Relaxed surfaces of Zr3TlS2P2 (R-3m)

Miller indices refer to the conventional cell with roughly a = 3.7 Å, c = 42.2 Å. A slab's termination, or an adsorbate's site, needn't be the most stable one. Unless it was free, the lattice is the bulk crystal's, which may come from another functional.

A (0001) slab (2 P, 2 S, 1 Tl and 3 Zr atoms), relaxed in r2SCAN with the first 3 atoms held:
8
Lattice="3.7129 0 0 -1.8564 3.2155 0 0 0 26.6861" pbc="T T F"
Zr 0 2.144 11.618
P 0 0 13.113
Zr 1.856 1.072 14.644
Tl 0 0 7.572
S 1.856 1.072 10.082
P 0 2.144 16.198
Zr 0 0 17.753
S 1.856 1.072 19.171
